Relaxed point defects in BiIn2Se4I (Pnma)

Each is one defect in a periodic cell, named by the atoms that it adds and removes. Nearby atoms may have rearranged, and its site needn't be the most stable one. Unless it was free, the lattice is the bulk crystal's, which may come from another functional.

One interstitial Ag atom (AgBi12I12In24Se48, charge +1), relaxed in r2SCAN+rVV10:
97
Lattice="0 -12.305 0 -13.7061 0 0 0 0 -16.8201" pbc="T T T"
In -3.53 -3.081 -16.805
Se -8.454 -11.293 -16.525
Se -8.453 -7.167 -16.527
Se -8.505 -3.079 -16.506
Se -1.509 -5.134 -16.164
Se -1.511 -1.017 -16.166
Se -1.467 -9.229 -16.141
Bi -13.248 -11.232 -14.968
Bi -13.251 -7.234 -14.966
Bi -13.283 -3.077 -14.996
In -5.445 -9.231 -14.529
Se -11.345 -5.096 -14.463
In -5.376 -5.126 -14.527
Se -11.344 -1.053 -14.46
In -5.385 -1.035 -14.533
Se -11.327 -9.228 -14.437
Se -3.863 -11.272 -14.078
Se -3.856 -7.196 -14.079
Se -3.846 -3.077 -14.033
Ag -9.599 -3.085 -13.694
I -7.743 -9.228 -13.063
I -7.699 -5.231 -13.042
I -7.704 -0.923 -13.04
I -0.856 -9.225 -12.175
I -0.883 -5.123 -12.164
I -0.878 -1.019 -12.163
Se -10.699 -11.283 -11.176
Se -10.703 -7.166 -11.176
Se -10.745 -3.076 -11.15
Se -4.451 -9.228 -10.802
Se -4.459 -5.133 -10.801
Se -4.459 -1.015 -10.804
In -12.248 -9.226 -10.709
In -12.295 -5.151 -10.691
In -12.287 -0.995 -10.694
Bi -6.331 -11.266 -10.246
Bi -6.33 -7.19 -10.244
Bi -6.322 -3.074 -10.244
Se -8.337 -9.228 -9.059
Se -8.342 -5.113 -9.055
Se -8.342 -1.039 -9.056
Se -1.571 -11.282 -8.706
Se -1.568 -7.176 -8.708
Se -1.575 -3.073 -8.711
In -10.382 -11.278 -8.419
In -3.325 -9.229 -8.376
In -10.382 -7.172 -8.42
In -3.328 -5.129 -8.378
In -10.357 -3.071 -8.369
In -3.333 -1.026 -8.376
Se -12.145 -9.226 -8.1
Se -12.14 -5.113 -8.089
Se -12.141 -1.032 -8.09
Se -5.388 -11.277 -7.709
Se -5.385 -7.18 -7.708
Se -5.382 -3.076 -7.713
Bi -7.392 -9.228 -6.505
Bi -7.385 -5.132 -6.501
Bi -7.384 -1.023 -6.503
In -1.468 -11.278 -6.095
In -1.467 -7.176 -6.096
In -1.467 -3.074 -6.1
Se -9.274 -11.284 -5.989
Se -9.275 -7.175 -5.988
Se -9.255 -3.078 -5.948
Se -3.023 -9.227 -5.631
Se -3.022 -5.126 -5.63
Se -3.022 -1.023 -5.628
I -12.859 -11.264 -4.643
I -12.862 -7.174 -4.64
I -12.858 -3.062 -4.648
I -5.994 -11.285 -3.74
I -5.993 -7.176 -3.74
I -5.987 -3.079 -3.734
Se -9.886 -9.229 -2.778
Se -9.879 -5.127 -2.798
Se -9.875 -1.028 -2.796
Se -2.442 -11.264 -2.399
Se -2.442 -7.192 -2.399
Se -2.441 -3.079 -2.419
In -8.323 -11.277 -2.318
In -8.324 -7.181 -2.321
In -8.322 -3.079 -2.322
Bi -0.55 -9.227 -1.899
Bi -0.556 -5.123 -1.903
Bi -0.557 -1.03 -1.906
Se -12.265 -11.285 -0.686
Se -12.267 -7.172 -0.684
Se -12.294 -3.074 -0.714
Se -5.334 -9.232 -0.319
Se -5.331 -5.107 -0.313
Se -5.332 -1.056 -0.317
In -10.251 -5.156 -0.083
In -10.249 -1.003 -0.081
In -3.601 -11.3 -0.01
In -10.196 -9.23 -0.04
In -3.598 -7.167 -0.009

One interstitial Ag atom (AgBi12I12In24Se48, charge +3), relaxed in r2SCAN+rVV10:
97
Lattice="0 -12.305 0 -13.7061 0 0 0 0 -16.8201" pbc="T T T"
In -3.577 -3.272 -16.789
Se -7.869 -2.721 -16.692
Se -8.4 -11.107 -16.606
In -3.236 -11.044 -16.646
Se -8.532 -7.05 -16.612
Se -1.352 -9.202 -16.179
Se -1.488 -5.147 -16.158
Se -1.595 -1.028 -16.197
Bi -13.18 -11.228 -14.991
Bi -13.262 -3.08 -15.046
Bi -13.191 -7.19 -14.843
Se -11.273 -5.051 -14.555
Se -11.244 -1.088 -14.569
In -5.444 -9.271 -14.476
Se -11.285 -9.22 -14.469
In -5.379 -5.225 -14.493
In -5.402 -1.094 -14.405
Se -3.808 -7.262 -14.085
Se -3.848 -3.14 -14.07
Se -3.869 -11.348 -14.042
Ag -9.607 -3.07 -13.565
I -7.772 -9.203 -13.095
I -7.74 -5.223 -13.088
I -7.76 -0.879 -13.034
I -0.836 -9.227 -12.22
I -0.843 -5.119 -12.233
I -0.833 -1.026 -12.243
Se -10.712 -11.3 -11.175
Se -10.725 -7.164 -11.185
Se -10.785 -3.084 -11.118
Se -4.485 -5.139 -10.857
Se -4.495 -1.024 -10.865
Se -4.479 -9.234 -10.849
In -12.246 -9.236 -10.699
In -12.31 -0.994 -10.657
In -12.313 -5.164 -10.645
Bi -6.35 -11.27 -10.254
Bi -6.35 -7.198 -10.263
Bi -6.348 -3.086 -10.264
Se -8.351 -9.228 -9.062
Se -8.365 -5.111 -9.056
Se -8.363 -1.05 -9.054
Se -1.58 -11.29 -8.783
Se -1.566 -7.179 -8.775
Se -1.581 -3.074 -8.778
In -10.378 -11.283 -8.408
In -3.324 -9.228 -8.428
In -10.375 -7.182 -8.412
In -3.331 -5.133 -8.44
In -3.347 -1.03 -8.438
In -10.369 -3.075 -8.332
Se -12.145 -9.232 -8.091
Se -12.146 -1.031 -8.057
Se -12.143 -5.128 -8.05
Se -5.371 -3.077 -7.755
Se -5.371 -11.281 -7.739
Se -5.373 -7.185 -7.745
Bi -7.376 -9.228 -6.522
Bi -7.361 -5.14 -6.529
Bi -7.357 -1.011 -6.527
In -1.463 -11.289 -6.179
In -1.454 -7.174 -6.167
In -1.471 -3.077 -6.169
Se -9.252 -11.285 -5.977
Se -9.249 -7.173 -5.98
Se -9.22 -3.072 -5.928
Se -2.997 -9.232 -5.675
Se -3.011 -5.132 -5.681
Se -3.013 -1.024 -5.674
I -12.897 -11.29 -4.631
I -12.881 -7.196 -4.632
I -12.903 -3.094 -4.633
I -5.977 -11.27 -3.754
I -5.925 -3.064 -3.782
I -5.976 -7.171 -3.745
Se -9.879 -5.051 -2.861
Se -9.95 -9.16 -2.841
Se -9.896 -0.969 -2.788
In -8.312 -3.016 -2.515
Se -2.529 -11.327 -2.374
In -8.339 -11.173 -2.428
Se -2.479 -7.228 -2.406
In -8.336 -7.147 -2.413
Se -2.531 -3.088 -2.393
Bi -0.589 -9.288 -2.062
Bi -0.618 -5.126 -1.939
Bi -0.604 -1.05 -1.94
Se -12.243 -3.099 -0.757
Se -12.286 -11.299 -0.742
Se -12.407 -7.251 -0.694
Se -5.286 -9.358 -0.276
In -10.579 -5.364 -0.296
Se -5.368 -5.252 -0.295
Se -5.899 -1.386 -0.183
In -10.223 -9.164 -0.108
In -10.126 -0.803 -0.114
In -3.61 -7.242 -0.013

One interstitial Ag atom (AgBi12I12In24Se48, charge -1), relaxed in r2SCAN+rVV10:
97
Lattice="0 -12.305 0 -13.7061 0 0 0 0 -16.8201" pbc="T T T"
In -10.217 -9.21 -16.775
In -10.152 -5.147 -16.756
In -10.142 -0.975 -16.746
Se -8.402 -3.065 -16.338
Se -1.565 -9.206 -16.167
Se -1.53 -5.245 -16.236
Se -1.516 -0.862 -16.243
Se -8.56 -11.211 -16.071
Se -8.56 -7.205 -16.077
Ag -2.669 -3.044 -15.428
Bi -13.244 -11.237 -14.935
Bi -13.254 -7.18 -14.932
Bi -13.165 -3.059 -14.939
In -5.826 -5.135 -14.799
In -5.824 -0.983 -14.791
In -5.578 -9.212 -14.664
Se -11.365 -5.098 -14.375
Se -11.366 -1.013 -14.376
Se -11.389 -9.209 -14.34
Se -4.103 -11.338 -14.222
Se -4.106 -7.088 -14.213
Se -4.602 -3.059 -13.801
I -7.727 -9.202 -12.95
I -7.872 -5.157 -12.927
I -7.874 -0.948 -12.926
I -0.929 -9.214 -12.151
I -0.885 -5.106 -12.169
I -0.884 -1.024 -12.169
Se -10.748 -11.246 -11.179
Se -10.748 -7.174 -11.173
Se -10.725 -3.057 -11.171
Se -4.43 -9.203 -10.848
Se -4.403 -5.134 -10.816
Se -4.404 -0.975 -10.819
In -12.314 -9.211 -10.685
In -12.273 -5.104 -10.692
In -12.273 -1.009 -10.692
Bi -6.313 -11.249 -10.291
Bi -6.313 -7.165 -10.288
Bi -6.27 -3.056 -10.349
Se -8.326 -9.207 -9.095
Se -8.309 -5.088 -9.099
Se -8.307 -1.018 -9.102
Se -1.536 -11.249 -8.749
Se -1.536 -7.161 -8.744
Se -1.491 -3.053 -8.64
In -10.351 -11.254 -8.437
In -3.318 -9.206 -8.414
In -10.358 -7.164 -8.433
In -3.273 -5.072 -8.413
In -10.344 -3.056 -8.409
In -3.275 -1.033 -8.413
Se -12.132 -9.211 -8.078
Se -12.117 -5.108 -8.089
Se -12.114 -1.002 -8.089
Se -5.348 -3.055 -7.766
Se -5.363 -11.227 -7.741
Se -5.366 -7.189 -7.739
Bi -7.343 -5.132 -6.555
Bi -7.338 -0.981 -6.557
Bi -7.365 -9.209 -6.518
In -1.404 -11.245 -6.144
In -1.417 -7.163 -6.137
Se -9.254 -11.28 -6.01
Se -9.257 -7.143 -6.01
Se -9.187 -3.055 -5.982
In -1.411 -3.051 -5.954
Se -2.959 -9.208 -5.663
Se -3 -5.132 -5.694
Se -2.992 -0.967 -5.693
I -12.608 -3.048 -4.813
I -12.811 -11.245 -4.643
I -12.817 -7.152 -4.645
I -5.928 -11.257 -3.931
I -5.922 -7.18 -3.937
I -5.934 -3.065 -3.728
Se -2.114 -3.062 -2.881
Se -9.569 -5.25 -2.583
Se -9.573 -0.879 -2.573
Se -2.395 -11.274 -2.474
Se -9.305 -9.213 -2.51
Se -2.397 -7.155 -2.473
In -8.233 -3.065 -2.152
Bi -0.462 -0.996 -1.954
Bi -0.527 -9.212 -1.87
Bi -0.465 -5.129 -1.949
In -7.778 -11.299 -1.787
In -7.77 -7.131 -1.788
In -4.143 -3.063 -0.93
Se -12.204 -3.061 -0.67
Se -12.21 -11.219 -0.649
Se -12.207 -7.198 -0.645
Se -5.703 -5.461 -0.586
Se -5.716 -0.677 -0.582
Se -5.355 -9.212 -0.473
In -3.597 -11.286 -0.088
In -3.583 -7.148 -0.075

One interstitial Ag atom (AgBi12I12In24Se48, atomic moments summing to 0.6 μB), relaxed in r2SCAN+rVV10:
97
Lattice="0 -12.305 0 -13.7061 0 0 0 0 -16.8201" pbc="T T T"
In -3.541 -11.271 -16.81
In -3.532 -7.149 -16.806
Se -8.44 -11.234 -16.521
Se -8.448 -7.195 -16.533
Se -8.434 -3.068 -16.509
Se -1.46 -5.264 -16.158
Se -1.454 -0.846 -16.165
Se -1.461 -9.214 -16.12
Ag -2.434 -3.05 -15.247
Bi -13.172 -11.226 -14.917
Bi -13.178 -7.187 -14.914
Bi -13.021 -3.057 -14.873
In -5.532 -5.108 -14.57
In -5.537 -1.006 -14.578
In -5.402 -9.208 -14.524
Se -11.268 -9.203 -14.392
Se -11.249 -5.137 -14.403
Se -11.248 -0.976 -14.402
Se -3.908 -11.307 -14.079
Se -3.904 -7.115 -14.074
Se -4.324 -3.054 -13.553
I -7.716 -9.209 -13.072
I -7.806 -5.176 -13.026
I -7.805 -0.946 -13.025
I -0.884 -9.21 -12.167
I -0.868 -5.104 -12.18
I -0.863 -1.008 -12.172
Se -10.733 -11.249 -11.155
Se -10.732 -7.162 -11.155
Se -10.722 -3.056 -11.161
Se -4.454 -9.207 -10.832
Se -4.436 -5.153 -10.786
Se -4.436 -0.958 -10.787
In -12.296 -9.205 -10.675
In -12.277 -5.102 -10.684
In -12.274 -1.005 -10.68
Bi -6.338 -11.247 -10.281
Bi -6.338 -7.17 -10.284
Bi -6.295 -3.056 -10.33
Se -8.34 -9.209 -9.07
Se -8.318 -5.091 -9.094
Se -8.311 -1.019 -9.095
Se -1.553 -11.246 -8.731
Se -1.552 -7.168 -8.735
Se -1.542 -3.054 -8.721
In -10.375 -11.25 -8.415
In -3.333 -9.207 -8.404
In -10.377 -7.161 -8.417
In -3.303 -5.105 -8.395
In -10.359 -3.05 -8.41
In -3.304 -1.006 -8.394
Se -12.146 -9.209 -8.067
Se -12.126 -5.1 -8.081
Se -12.128 -1.003 -8.077
Se -5.367 -3.06 -7.762
Se -5.386 -11.233 -7.728
Se -5.387 -7.185 -7.73
Bi -7.354 -5.115 -6.558
Bi -7.352 -1.002 -6.558
Bi -7.365 -9.212 -6.529
In -1.428 -11.246 -6.126
In -1.425 -7.168 -6.13
In -1.425 -3.055 -6.098
Se -9.245 -11.284 -6.003
Se -9.248 -7.141 -6.005
Se -9.216 -3.057 -5.988
Se -2.992 -9.205 -5.655
Se -2.988 -5.117 -5.674
Se -2.99 -0.992 -5.673
I -12.774 -3.049 -4.711
I -12.84 -11.251 -4.637
I -12.833 -7.153 -4.649
I -5.987 -11.255 -3.78
I -5.99 -7.17 -3.77
I -5.976 -3.056 -3.72
Se -9.865 -9.221 -2.811
Se -9.863 -5.12 -2.783
Se -9.851 -0.998 -2.767
Se -2.277 -3.068 -2.68
Se -2.405 -11.263 -2.418
Se -2.408 -7.165 -2.421
In -8.293 -11.246 -2.308
In -8.313 -7.182 -2.324
In -8.327 -3.066 -2.303
Bi -0.527 -9.211 -1.856
Bi -0.508 -5.134 -1.901
Bi -0.512 -0.995 -1.906
Se -12.227 -11.253 -0.659
Se -12.23 -7.166 -0.662
Se -12.243 -3.062 -0.653
In -4.037 -3.058 -0.665
Se -5.519 -5.291 -0.352
Se -5.526 -0.832 -0.361
Se -5.267 -9.208 -0.323
In -10.228 -9.218 -0.04
In -10.183 -5.135 -0.041
In -10.172 -0.995 -0.031
